Relaxed structures from a DFT study of an O vacancy in a stack of monoclinic HfO2(001) between Ti3AlC(001) electrodes

They can include metastable forms and reference structures, such as a clean host or a free molecule. Learned potentials proposed many of the starting structures, and made any amorphous part.

A periodic cell (Al24C16Hf60O119Ti56, net moment 0.3 μB), relaxed in r2SCAN:
275
Lattice="11.465 0 0 0.1213 11.555 0 -0.1703 -0.0264 27.0617" pbc="T T T"
Al 5.269 0.039 0.01
Ti 5.624 3.123 -0.001
Ti 2.597 6.076 0.038
Al 8.382 8.841 0.018
Al 11.008 0.037 0.051
Al 8.291 3.097 0.223
Al 5.443 5.797 0.209
Al 2.546 8.815 0.173
Ti 1.078 1.587 1.828
Ti 6.876 10.225 1.834
Ti 3.91 1.581 1.857
Ti 1.114 4.43 1.881
Ti 9.726 7.32 1.934
C 2.465 0.125 1.962
C 8.21 0.112 2.027
Ti 6.756 1.528 2.014
Ti 9.674 1.546 2.05
C 11.112 3.001 2.046
Ti 3.928 4.411 2.029
Ti 6.909 7.371 1.986
C 5.434 8.77 1.991
C 11.173 8.777 2.017
Ti 4.043 10.245 2.01
Ti 9.72 10.199 1.976
C 5.378 3.003 2.091
Ti 9.739 4.487 2.129
C 2.542 5.886 2.107
C 8.284 5.891 2.077
Ti 1.077 7.285 2.051
Ti 4.01 7.309 2.127
Ti 1.133 10.239 2.071
Ti 6.831 4.458 2.228
Ti 8.126 0.03 4.104
Al 5.34 0.109 4.115
Al 11.075 0.131 4.088
Ti 2.532 0.223 4.069
Al 2.512 2.995 4.131
Ti 11.228 3.044 4.144
Ti 11.087 8.701 4.116
Al 2.578 8.769 4.112
Al 8.3 8.774 4.123
Ti 5.533 8.854 4.102
Ti 5.287 2.911 4.178
Al 8.256 2.981 4.162
Ti 2.466 5.778 4.182
Al 5.41 5.894 4.178
Al 11.146 5.884 4.175
Ti 8.34 5.981 4.214
Ti 1.137 10.228 6.047
Ti 9.673 1.532 6.142
C 2.478 0.112 6.166
C 8.214 0.101 6.187
C 11.105 2.995 6.243
Ti 6.845 4.429 6.201
Ti 3.994 7.333 6.166
C 5.44 8.777 6.184
C 11.164 8.772 6.223
Ti 9.714 10.18 6.179
Ti 4.067 10.27 6.204
Ti 6.739 1.477 6.29
Ti 1.103 1.595 6.278
C 5.394 2.983 6.277
Ti 3.931 4.41 6.285
Ti 9.738 4.483 6.272
C 2.545 5.892 6.29
Ti 1.073 7.289 6.285
Ti 6.904 7.369 6.303
Ti 3.925 1.547 6.388
C 8.27 5.893 6.384
Ti 9.707 7.349 6.417
Ti 6.89 10.207 6.375
Ti 1.107 4.43 6.45
Al 2.569 8.88 8.03
Al 11.041 0.037 8.08
Al 8.281 2.921 8.073
Al 5.408 5.86 8.131
Ti 8.286 0.175 8.297
Al 2.589 3.06 8.297
Al 11.102 5.862 8.269
Ti 5.384 8.609 8.268
Ti 11.319 8.96 8.349
Ti 2.391 11.545 8.274
Al 5.303 0.065 8.354
Ti 11.106 2.752 8.378
Ti 5.347 3.188 8.357
Ti 2.654 6.155 8.437
Al 8.41 8.933 8.429
Ti 8.29 5.519 8.552
O 3.566 3.204 9.919
O 2.458 0.707 10.026
O 10.309 5.846 9.958
O 5.742 8.265 10.143
O 8.022 0.908 10.159
O 0.241 2.37 10.338
O 11.28 8.602 10.274
O 5.267 11.477 10.306
O 7.587 4.811 10.545
O 2.566 6.725 10.459
Hf 6.411 6.421 10.892
Hf 1.812 8.531 10.876
Hf 4.038 1.551 11.024
Hf 10.935 4.116 10.965
Hf 7.763 2.816 11.108
Hf 8.826 10.907 11.1
Hf 0.833 0.637 11.247
Hf 3.198 4.935 11.214
Hf 10.133 7.361 11.356
Hf 5.426 9.768 11.384
O 5.814 2.51 11.496
O 10.383 0.101 11.734
O 1.223 4.684 11.703
O 8.118 7.232 11.659
O 3.483 9.403 11.682
O 9.615 3.072 12.144
O 5.092 5.366 12.097
O 7.342 10.031 12.249
O 2.727 0.764 12.443
O 0.559 7.611 12.41
O 1.233 10.177 12.475
O 3.532 3.167 12.553
O 10.4 5.592 12.584
O 8.088 0.903 12.65
O 5.836 7.847 12.654
O 9.7 8.756 12.905
O 0.463 1.665 13.05
O 7.387 3.814 13.097
O 2.868 6.054 13.132
O 5.094 10.822 13.176
Hf 9.941 1.237 13.517
Hf 5.411 3.539 13.455
Hf 0.864 5.834 13.549
Hf 7.706 8.183 13.508
Hf 3.069 10.458 13.528
Hf 9.067 4.554 13.888
Hf 4.531 6.845 13.923
Hf 11.466 9.179 13.897
Hf 6.889 11.501 13.942
Hf 2.223 2.225 13.975
O 5.772 1.708 14.236
O 1.281 4.004 14.327
O 8.205 6.356 14.295
O 3.576 8.623 14.292
O 10.569 11.01 14.336
O 5.462 5.153 14.836
O 9.937 2.903 14.856
O 0.913 7.476 14.943
O 7.79 9.802 14.879
O 3.097 0.515 14.975
O 8.467 0.813 15.196
O 3.891 3.114 15.171
O 10.83 5.432 15.178
O 6.28 7.725 15.207
O 1.653 10.037 15.165
O 10.345 8.821 15.671
O 1.128 1.908 15.772
O 3.566 6.571 15.811
O 5.917 11.219 15.821
Hf 4.779 1.421 16.132
Hf 0.232 3.75 16.138
Hf 7.162 6.031 16.124
Hf 9.475 10.676 16.128
Hf 2.577 8.345 16.151
Hf 8.525 2.51 16.482
Hf 3.978 4.727 16.547
Hf 1.634 0.106 16.586
Hf 10.888 7.057 16.55
Hf 6.322 9.358 16.565
O 6.528 2.225 16.842
O 1.969 4.468 16.907
O 4.311 9.108 16.905
O 8.878 6.685 16.965
O 11.218 11.311 16.951
O 10.402 2.717 17.458
O 5.875 5.03 17.492
O 1.316 7.323 17.539
O 8.218 9.635 17.52
O 3.539 0.396 17.552
O 8.824 0.545 17.78
O 4.26 2.85 17.772
O 11.182 5.186 17.805
O 6.616 7.494 17.819
O 2.054 9.786 17.828
O 8.152 3.571 18.273
O 1.262 1.115 18.402
O 3.626 5.686 18.439
O 10.512 8.122 18.355
O 5.951 10.336 18.427
Hf 10.705 0.83 18.736
Hf 6.158 3.166 18.717
Hf 1.612 5.451 18.77
Hf 8.504 7.782 18.781
Hf 3.951 10.075 18.786
Hf 9.88 4.189 19.144
Hf 3.008 1.814 19.184
Hf 5.353 6.475 19.19
Hf 0.773 8.76 19.202
Hf 7.695 11.084 19.171
O 6.643 1.354 19.507
O 2.008 3.584 19.505
O 4.348 8.234 19.541
O 11.361 10.593 19.616
O 9.07 6.039 19.681
O 10.76 2.507 20.027
O 3.905 0.138 20.149
O 1.674 7.083 20.137
O 6.275 4.778 20.15
O 8.584 9.406 20.156
O 4.694 2.741 20.342
O 9.257 0.408 20.368
O 0.141 5.028 20.446
O 7.025 7.351 20.419
O 2.465 9.646 20.536
O 8.77 3.841 20.918
O 11.148 8.416 21.009
O 6.654 10.813 21.008
O 1.966 1.482 21.07
O 4.369 6.18 21.061
Hf 5.538 1.015 21.33
Hf 1.005 3.307 21.337
Hf 7.925 5.659 21.437
Hf 3.404 7.947 21.438
Hf 10.297 10.291 21.402
Hf 9.241 2.051 21.712
Hf 4.856 4.328 21.791
Hf 0.234 6.641 21.821
Hf 7.109 9 21.829
Hf 2.472 11.229 21.921
O 2.802 3.952 22.112
O 7.284 1.641 22.218
O 5.096 8.741 22.205
O 0.517 10.897 22.381
O 11.136 2.276 22.501
O 9.731 5.957 22.503
O 2.105 6.86 22.67
O 4.247 0.038 22.779
O 6.682 4.643 22.825
O 9.07 9.228 22.763
O 9.563 0.232 22.941
O 5.035 2.458 22.887
O 7.43 7.199 22.971
O 0.539 4.727 23.132
O 2.848 9.341 23.29
O 8.86 3.153 23.561
O 11.324 7.762 23.608
O 4.433 5.312 23.666
O 6.784 10.08 23.673
O 1.942 0.721 23.86
Hf 2.483 4.878 23.925
Hf -0.066 0.852 23.971
Hf 6.978 2.541 24.081
Hf 9.314 7.381 24.054
Hf 4.804 9.79 24.11
Hf 3.777 1.59 24.32
Hf 10.301 4.309 24.285
Hf 6.137 6.177 24.427
Hf 8.65 10.673 24.375
Hf 1.615 8.146 24.498
O 5.335 7.982 24.869
O 7.623 0.818 24.957
O 2.653 3.207 25.02
O 8.177 5.965 25.01
O 11.128 2.603 25.05
O 2.247 6.398 25.175
O 5.356 2.38 25.303
O 10.565 11.241 25.312
O 9.046 8.859 25.417
O 4.297 11.457 25.41
Al 2.411 3.036 26.948
Ti 5.173 8.494 26.907
Ti 2.525 11.438 26.93
Ti 7.915 0.374 26.987
Ti 10.873 3.024 26.959
Ti 7.994 5.685 26.978
Al 10.892 5.82 26.955
Ti 11.034 8.725 26.977

A periodic cell (Al24C16Hf60O119Ti56, net moment 0.2 μB), relaxed in r2SCAN:
275
Lattice="11.465 0 0 0.1213 11.555 0 -0.1703 -0.0264 27.0617" pbc="T T T"
Al 5.266 0.038 0.008
Al 11.004 0.037 0.048
Ti 5.622 3.122 -0.002
Ti 2.595 6.077 0.036
Al 8.378 8.842 0.015
Al 8.287 3.097 0.221
Al 5.441 5.796 0.207
Al 2.545 8.816 0.171
Ti 1.076 1.587 1.824
Ti 6.873 10.226 1.833
Ti 3.908 1.581 1.856
Ti 1.111 4.43 1.88
Ti 9.724 7.32 1.931
C 2.462 0.125 1.96
C 8.207 0.112 2.027
Ti 6.754 1.529 2.013
Ti 9.672 1.545 2.047
C 11.109 3.001 2.043
Ti 3.926 4.411 2.027
Ti 1.076 7.286 2.049
Ti 6.907 7.372 1.983
C 5.432 8.77 1.989
C 11.17 8.777 2.014
Ti 4.04 10.245 2.008
Ti 9.717 10.199 1.973
C 5.376 3.003 2.09
Ti 9.736 4.487 2.127
C 2.54 5.886 2.104
C 8.282 5.891 2.073
Ti 4.008 7.309 2.125
Ti 1.13 10.24 2.067
Ti 6.829 4.459 2.226
Ti 8.124 0.03 4.104
Al 5.338 0.109 4.115
Al 11.072 0.131 4.085
Ti 2.529 0.224 4.067
Al 2.51 2.995 4.129
Ti 11.226 3.043 4.141
Ti 11.084 8.702 4.112
Al 2.575 8.77 4.109
Al 8.298 8.775 4.121
Ti 5.532 8.854 4.1
Ti 5.286 2.911 4.177
Al 8.253 2.98 4.16
Ti 2.464 5.778 4.179
Al 5.407 5.894 4.176
Al 11.143 5.885 4.172
Ti 8.338 5.982 4.21
Ti 1.135 10.229 6.044
Ti 9.671 1.532 6.14
C 2.476 0.112 6.164
C 8.212 0.1 6.188
C 11.103 2.995 6.24
Ti 6.843 4.431 6.2
Ti 3.992 7.334 6.162
C 5.438 8.778 6.182
C 11.163 8.773 6.219
Ti 9.71 10.179 6.18
Ti 4.065 10.27 6.202
Ti 6.738 1.478 6.292
Ti 1.102 1.596 6.276
C 5.393 2.984 6.278
Ti 3.927 4.409 6.282
Ti 9.736 4.484 6.268
C 2.542 5.893 6.287
Ti 1.071 7.29 6.281
Ti 6.903 7.372 6.3
Ti 3.924 1.546 6.387
Ti 1.104 4.431 6.446
C 8.268 5.893 6.379
Ti 9.706 7.349 6.411
Ti 6.888 10.208 6.378
Al 2.568 8.879 8.027
Al 11.038 0.037 8.079
Al 8.282 2.927 8.072
Al 5.407 5.862 8.124
Ti 8.283 0.179 8.301
Al 2.586 3.06 8.294
Al 11.1 5.863 8.264
Ti 5.381 8.607 8.267
Ti 11.32 8.96 8.344
Ti 2.387 11.544 8.272
Al 5.299 0.064 8.353
Ti 11.103 2.754 8.376
Ti 5.341 3.194 8.359
Ti 2.653 6.153 8.434
Al 8.41 8.928 8.437
Ti 8.293 5.532 8.548
O 3.567 3.204 9.914
O 2.454 0.711 10.022
O 10.299 5.847 9.952
O 5.737 8.261 10.141
O 8.013 0.891 10.165
O 0.238 2.374 10.334
O 11.28 8.604 10.268
O 5.259 11.474 10.302
O 7.575 4.798 10.534
O 2.562 6.726 10.455
Hf 6.41 6.416 10.889
Hf 1.809 8.532 10.875
Hf 4.035 1.55 11.023
Hf 10.927 4.119 10.961
Hf 7.761 2.804 11.107
Hf 8.83 10.89 11.098
Hf 0.829 0.641 11.243
Hf 3.192 4.935 11.21
Hf 10.125 7.366 11.348
Hf 5.422 9.767 11.381
O 5.811 2.506 11.494
O 10.38 0.103 11.73
O 1.216 4.685 11.699
O 8.113 7.217 11.668
O 3.479 9.402 11.68
O 9.611 3.071 12.14
O 5.087 5.364 12.092
O 7.335 10.03 12.246
O 2.722 0.764 12.44
O 0.55 7.612 12.405
O 3.527 3.166 12.549
O 1.229 10.176 12.471
O 10.393 5.593 12.579
O 8.085 0.904 12.65
O 5.831 7.847 12.652
O 9.693 8.769 12.89
O 0.459 1.667 13.046
O 7.383 3.814 13.091
O 2.862 6.056 13.127
O 5.089 10.823 13.172
Hf 9.937 1.237 13.514
Hf 5.407 3.539 13.451
Hf 0.858 5.835 13.544
Hf 7.7 8.181 13.505
Hf 3.064 10.458 13.525
Hf 9.06 4.554 13.886
Hf 4.525 6.845 13.92
Hf 11.46 9.18 13.892
Hf 6.885 11.501 13.938
Hf 2.219 2.226 13.972
O 5.767 1.708 14.233
O 1.277 4.006 14.324
O 8.202 6.357 14.297
O 3.572 8.624 14.289
O 10.566 11.012 14.334
O 5.456 5.153 14.832
O 9.932 2.904 14.852
O 0.907 7.478 14.938
O 7.784 9.803 14.875
O 3.092 0.516 14.972
O 8.463 0.813 15.195
O 3.887 3.115 15.167
O 10.825 5.432 15.174
O 6.275 7.725 15.206
O 1.648 10.037 15.161
O 10.336 8.82 15.663
O 1.122 1.908 15.768
O 3.559 6.571 15.807
O 5.911 11.219 15.817
Hf 4.775 1.421 16.129
Hf 0.228 3.75 16.135
Hf 7.158 6.031 16.122
Hf 2.572 8.345 16.147
Hf 9.469 10.677 16.125
Hf 8.519 2.513 16.479
Hf 3.973 4.727 16.544
Hf 10.882 7.059 16.546
Hf 1.629 0.106 16.582
Hf 6.317 9.358 16.562
O 6.522 2.224 16.841
O 1.964 4.468 16.904
O 4.305 9.108 16.903
O 11.213 11.31 16.948
O 8.873 6.685 16.965
O 3.534 0.397 17.549
O 10.396 2.718 17.454
O 5.869 5.031 17.49
O 1.31 7.324 17.535
O 8.212 9.635 17.516
O 8.819 0.545 17.777
O 4.254 2.851 17.769
O 11.177 5.187 17.801
O 6.611 7.495 17.817
O 2.048 9.787 17.825
O 8.147 3.573 18.27
O 1.256 1.116 18.398
O 3.62 5.689 18.436
O 10.507 8.125 18.35
O 5.946 10.338 18.423
Hf 10.699 0.831 18.732
Hf 6.153 3.167 18.714
Hf 1.606 5.453 18.767
Hf 8.499 7.783 18.778
Hf 3.946 10.076 18.783
Hf 9.875 4.191 19.141
Hf 3.003 1.815 19.18
Hf 5.348 6.476 19.187
Hf 0.768 8.761 19.198
Hf 7.69 11.085 19.167
O 6.638 1.355 19.505
O 2.003 3.585 19.502
O 4.343 8.236 19.54
O 11.357 10.595 19.614
O 9.066 6.042 19.68
O 10.755 2.508 20.023
O 3.899 0.139 20.146
O 6.27 4.779 20.148
O 1.668 7.084 20.134
O 8.578 9.407 20.153
O 4.688 2.742 20.339
O 9.252 0.409 20.365
O 0.136 5.029 20.443
O 7.02 7.352 20.417
O 2.46 9.647 20.534
O 8.764 3.842 20.915
O 11.142 8.417 21.005
O 6.648 10.813 21.005
O 1.96 1.483 21.067
O 4.363 6.18 21.059
Hf 5.532 1.016 21.327
Hf 0.999 3.308 21.334
Hf 7.92 5.66 21.433
Hf 3.399 7.949 21.435
Hf 10.292 10.293 21.399
Hf 9.235 2.052 21.709
Hf 4.85 4.329 21.788
Hf 0.229 6.643 21.817
Hf 7.103 9.002 21.827
Hf 2.466 11.23 21.918
O 2.797 3.953 22.11
O 7.278 1.641 22.216
O 5.09 8.741 22.204
O 0.511 10.898 22.378
O 11.13 2.278 22.497
O 9.726 5.958 22.5
O 2.099 6.861 22.667
O 4.241 0.039 22.777
O 6.677 4.644 22.822
O 9.065 9.229 22.76
O 9.557 0.234 22.938
O 5.03 2.458 22.885
O 7.425 7.201 22.969
O 0.533 4.728 23.13
O 2.842 9.341 23.288
O 8.854 3.154 23.558
O 11.319 7.765 23.605
O 4.429 5.312 23.664
O 6.778 10.082 23.67
O 1.935 0.722 23.858
Hf 2.478 4.879 23.923
Hf -0.072 0.855 23.967
Hf 9.309 7.384 24.05
Hf 6.972 2.542 24.077
Hf 4.798 9.79 24.109
Hf 3.772 1.59 24.317
Hf 10.295 4.312 24.282
Hf 6.133 6.177 24.424
Hf 8.644 10.676 24.372
Hf 1.61 8.147 24.495
O 5.33 7.981 24.867
O 7.618 0.82 24.956
O 11.122 2.607 25.046
O 2.648 3.208 25.018
O 8.177 5.962 25.006
O 2.244 6.399 25.173
O 5.351 2.382 25.301
O 10.563 11.242 25.309
O 9.034 8.86 25.412
O 4.292 11.459 25.409
Al 2.408 3.037 26.946
Ti 5.171 8.496 26.904
Ti 2.524 11.439 26.928
Ti 7.91 0.374 26.986
Ti 10.87 3.026 26.956
Ti 7.992 5.685 26.975
Al 10.89 5.82 26.953
Ti 11.034 8.724 26.976

A periodic cell (Al24C16Hf60O119Ti56, net moment 0.4 μB), relaxed in r2SCAN:
275
Lattice="11.465 0 0 0.1213 11.555 0 -0.1703 -0.0264 27.0617" pbc="T T T"
Al 5.263 0.038 0.009
Al 11.002 0.035 0.048
Ti 5.619 3.122 -0.001
Ti 2.592 6.076 0.038
Al 8.376 8.842 0.015
Al 8.285 3.096 0.223
Al 5.44 5.795 0.207
Al 2.542 8.815 0.173
Ti 1.072 1.587 1.825
Ti 6.87 10.225 1.832
Ti 3.905 1.58 1.856
Ti 1.109 4.429 1.882
Ti 9.721 7.32 1.934
C 2.459 0.125 1.961
C 8.204 0.112 2.026
Ti 6.75 1.528 2.013
Ti 9.669 1.544 2.048
C 11.106 3.001 2.045
Ti 3.923 4.41 2.027
Ti 6.904 7.371 1.983
C 5.429 8.769 1.99
C 11.167 8.777 2.017
Ti 4.037 10.244 2.009
Ti 9.714 10.199 1.973
C 5.373 3.003 2.091
Ti 9.734 4.486 2.128
C 2.537 5.885 2.106
C 8.279 5.89 2.074
Ti 1.073 7.285 2.051
Ti 4.005 7.308 2.126
Ti 1.127 10.239 2.069
Ti 6.826 4.458 2.226
Ti 8.12 0.029 4.103
Al 5.334 0.108 4.114
Al 11.069 0.131 4.086
Ti 2.526 0.224 4.068
Al 2.506 2.995 4.13
Ti 11.223 3.043 4.143
Ti 11.081 8.701 4.115
Al 2.572 8.769 4.11
Al 8.294 8.773 4.121
Ti 5.528 8.853 4.1
Ti 5.281 2.911 4.176
Al 8.25 2.98 4.16
Ti 2.461 5.777 4.181
Al 5.404 5.893 4.177
Al 11.14 5.883 4.174
Ti 8.334 5.981 4.211
Ti 1.131 10.228 6.045
Ti 9.668 1.531 6.141
C 2.472 0.111 6.165
C 8.208 0.1 6.185
C 11.099 2.995 6.242
Ti 6.839 4.429 6.2
Ti 3.988 7.333 6.165
C 5.434 8.777 6.182
C 11.159 8.772 6.221
Ti 9.708 10.179 6.177
Ti 4.061 10.27 6.202
Ti 6.733 1.476 6.288
Ti 1.098 1.596 6.278
C 5.388 2.983 6.275
Ti 3.925 4.41 6.285
Ti 9.731 4.482 6.272
C 2.538 5.891 6.288
Ti 1.067 7.289 6.283
Ti 6.897 7.369 6.302
Ti 3.919 1.546 6.387
C 8.264 5.893 6.382
Ti 9.702 7.348 6.415
Ti 6.883 10.207 6.373
Ti 1.1 4.43 6.45
Al 2.564 8.879 8.028
Al 11.036 0.036 8.077
Al 8.273 2.92 8.073
Al 5.403 5.86 8.13
Ti 8.282 0.172 8.294
Al 2.582 3.06 8.296
Al 11.096 5.862 8.268
Ti 5.377 8.608 8.267
Ti 11.314 8.96 8.347
Ti 2.386 11.544 8.273
Al 5.299 0.065 8.352
Ti 11.099 2.752 8.377
Ti 5.343 3.188 8.355
Ti 2.65 6.155 8.436
Al 8.403 8.932 8.425
Ti 8.285 5.518 8.55
O 3.561 3.206 9.917
O 2.454 0.713 10.022
O 10.307 5.845 9.958
O 5.739 8.266 10.141
O 8.021 0.907 10.156
O 0.236 2.368 10.335
O 11.274 8.598 10.273
O 5.261 11.476 10.304
O 7.585 4.811 10.545
O 2.56 6.726 10.458
Hf 6.41 6.422 10.891
Hf 1.808 8.533 10.876
Hf 4.035 1.554 11.021
Hf 10.934 4.115 10.964
Hf 7.761 2.815 11.105
Hf 8.824 10.907 11.099
Hf 0.831 0.636 11.246
Hf 3.195 4.937 11.213
Hf 10.133 7.357 11.36
Hf 5.423 9.768 11.382
O 5.811 2.511 11.495
O 10.38 0.102 11.734
O 1.221 4.684 11.703
O 8.117 7.233 11.658
O 3.48 9.402 11.681
O 9.613 3.071 12.142
O 5.09 5.367 12.095
O 7.339 10.032 12.247
O 2.725 0.764 12.44
O 0.557 7.612 12.41
O 1.23 10.178 12.472
O 8.085 0.905 12.648
O 3.529 3.167 12.55
O 10.399 5.591 12.584
O 5.835 7.847 12.652
O 9.698 8.755 12.906
O 0.461 1.666 13.048
O 7.385 3.815 13.095
O 2.865 6.055 13.131
O 5.092 10.821 13.176
Hf 9.938 1.238 13.515
Hf 5.409 3.539 13.453
Hf 0.862 5.834 13.55
Hf 7.703 8.183 13.507
Hf 3.067 10.458 13.527
Hf 9.063 4.554 13.888
Hf 4.529 6.845 13.921
Hf 11.463 9.18 13.898
Hf 6.886 11.501 13.941
Hf 2.221 2.226 13.973
O 5.769 1.709 14.235
O 1.279 4.005 14.326
O 8.203 6.356 14.293
O 3.574 8.623 14.291
O 10.566 11.012 14.335
O 5.459 5.154 14.834
O 9.936 2.904 14.854
O 0.91 7.477 14.942
O 7.787 9.803 14.877
O 3.094 0.516 14.973
O 8.464 0.815 15.194
O 3.888 3.115 15.169
O 10.828 5.432 15.178
O 6.278 7.726 15.206
O 1.651 10.038 15.164
O 10.342 8.823 15.671
O 1.124 1.909 15.769
O 3.563 6.571 15.81
O 5.914 11.22 15.819
Hf 4.777 1.423 16.131
Hf 0.23 3.75 16.137
Hf 7.161 6.031 16.123
Hf 2.575 8.346 16.15
Hf 9.472 10.679 16.126
Hf 8.522 2.512 16.481
Hf 3.975 4.728 16.546
Hf 10.885 7.058 16.55
Hf 1.631 0.108 16.584
Hf 6.319 9.359 16.564
O 6.524 2.226 16.841
O 1.966 4.469 16.906
O 4.308 9.109 16.904
O 11.215 11.313 16.949
O 8.875 6.686 16.964
O 10.399 2.719 17.456
O 5.873 5.032 17.491
O 1.313 7.325 17.538
O 8.215 9.637 17.518
O 3.536 0.399 17.551
O 8.82 0.548 17.778
O 4.257 2.852 17.771
O 11.179 5.188 17.804
O 6.614 7.497 17.818
O 2.051 9.788 17.827
O 8.149 3.572 18.273
O 1.258 1.118 18.4
O 3.623 5.688 18.438
O 10.509 8.123 18.354
O 5.948 10.339 18.425
Hf 10.7 0.833 18.734
Hf 6.154 3.168 18.717
Hf 1.609 5.453 18.769
Hf 8.501 7.784 18.779
Hf 3.948 10.077 18.785
Hf 9.876 4.192 19.143
Hf 3.004 1.816 19.183
Hf 5.35 6.477 19.189
Hf 0.77 8.763 19.201
Hf 7.691 11.086 19.169
O 6.639 1.356 19.505
O 2.005 3.586 19.504
O 4.345 8.237 19.541
O 11.357 10.596 19.614
O 9.066 6.042 19.68
O 10.756 2.509 20.025
O 3.9 0.14 20.148
O 6.271 4.78 20.149
O 1.67 7.085 20.136
O 8.579 9.408 20.154
O 4.69 2.743 20.341
O 9.253 0.41 20.367
O 0.138 5.03 20.445
O 7.021 7.353 20.419
O 2.461 9.647 20.535
O 8.766 3.844 20.917
O 11.143 8.418 21.006
O 6.649 10.815 21.006
O 1.962 1.485 21.069
O 4.365 6.182 21.059
Hf 5.533 1.018 21.329
Hf 1 3.31 21.337
Hf 7.921 5.661 21.436
Hf 3.399 7.949 21.437
Hf 10.294 10.294 21.4
Hf 9.236 2.053 21.71
Hf 4.851 4.33 21.79
Hf 0.23 6.643 21.818
Hf 7.104 9.003 21.827
Hf 2.467 11.232 21.92
O 2.798 3.956 22.11
O 7.279 1.644 22.217
O 5.091 8.743 22.204
O 0.512 10.9 22.378
O 11.131 2.278 22.498
O 9.727 5.961 22.501
O 2.1 6.862 22.669
O 4.242 0.04 22.778
O 6.678 4.645 22.823
O 9.065 9.231 22.761
O 9.558 0.236 22.939
O 5.03 2.46 22.887
O 7.426 7.203 22.972
O 0.532 4.729 23.133
O 2.844 9.342 23.29
O 8.855 3.156 23.559
O 11.32 7.769 23.604
O 4.43 5.315 23.665
O 6.779 10.083 23.671
O 1.936 0.722 23.86
Hf 2.478 4.881 23.924
Hf -0.071 0.857 23.969
Hf 9.31 7.389 24.049
Hf 6.972 2.545 24.08
Hf 4.799 9.791 24.109
Hf 3.772 1.591 24.32
Hf 10.291 4.315 24.288
Hf 6.136 6.177 24.425
Hf 8.644 10.678 24.373
Hf 1.609 8.148 24.497
O 5.333 7.983 24.868
O 7.618 0.822 24.956
O 11.12 2.61 25.048
O 2.65 3.21 25.019
O 8.184 5.959 25.003
O 2.245 6.401 25.174
O 5.352 2.378 25.303
O 10.562 11.243 25.309
O 9.033 8.861 25.413
O 4.291 11.457 25.41
Al 2.406 3.036 26.947
Ti 5.169 8.494 26.905
Ti 2.521 11.438 26.929
Ti 7.907 0.374 26.986
Ti 10.867 3.027 26.958
Ti 7.993 5.683 26.974
Al 10.89 5.821 26.958
Ti 11.033 8.72 26.979
